Relaxed point defects in AgCN (R3m)

Each is one defect in a periodic cell, named by the atoms that it adds and removes. Nearby atoms may have rearranged, and its site needn't be the most stable one. Unless it was free, the lattice is the bulk crystal's, which may come from another functional.

One N vacancy (Ag16C16N15, charge -1), loosely relaxed in HSE06:
47
Lattice="5.7569 3.3238 -6.9973 -5.7569 3.3238 -6.9973 0 6.6475 6.9973" pbc="T T T"
C 0.155 6.735 -11.427
Ag 1.592 5.363 -10.64
Ag -0.313 8.677 -10.643
Ag -1.349 5.855 -10.181
C 2.663 4.929 -8.852
C -0.157 9.819 -8.856
Ag 0.483 6.939 -8.471
C -2.306 5.319 -8.322
N 2.934 4.881 -7.717
N -0.06 10.072 -7.723
N -2.706 5.087 -7.251
Ag 2.944 8.349 -6.709
Ag -5.496 3.473 -6.493
C 0.164 6.745 -6.379
Ag 2.99 5.014 -5.609
Ag 0.084 10.056 -5.618
C -0.039 3.204 -5.294
C -3.001 8.336 -5.284
N -0.035 6.625 -5.241
Ag -3.166 4.819 -5.136
C 2.918 8.33 -4.616
N -0.046 3.236 -4.134
N -2.977 8.314 -4.124
C 2.661 5.099 -3.582
C -0.009 9.729 -3.583
N 2.908 8.323 -3.454
Ag -0.121 6.576 -3.15
C -3.031 4.898 -3.045
N 2.52 5.099 -2.427
N -0.082 9.606 -2.429
Ag -0.016 3.243 -2.053
Ag -2.955 8.339 -2.053
N -2.947 4.946 -1.881
Ag 3.009 8.379 -1.335
C -0.112 6.583 -1.093
Ag 2.592 5.023 -0.33
Ag -0.112 9.706 -0.337
C -0.081 3.342 -0.009
C -2.905 8.235 -0.006
N -0.1 6.589 0.069
C 3.176 8.481 0.726
N -0.241 3.35 1.146
N -2.978 8.089 1.148
N 3.419 8.621 1.857
Ag -0.101 6.589 2.182
C 0.068 6.688 4.229
N 0.186 6.757 5.384
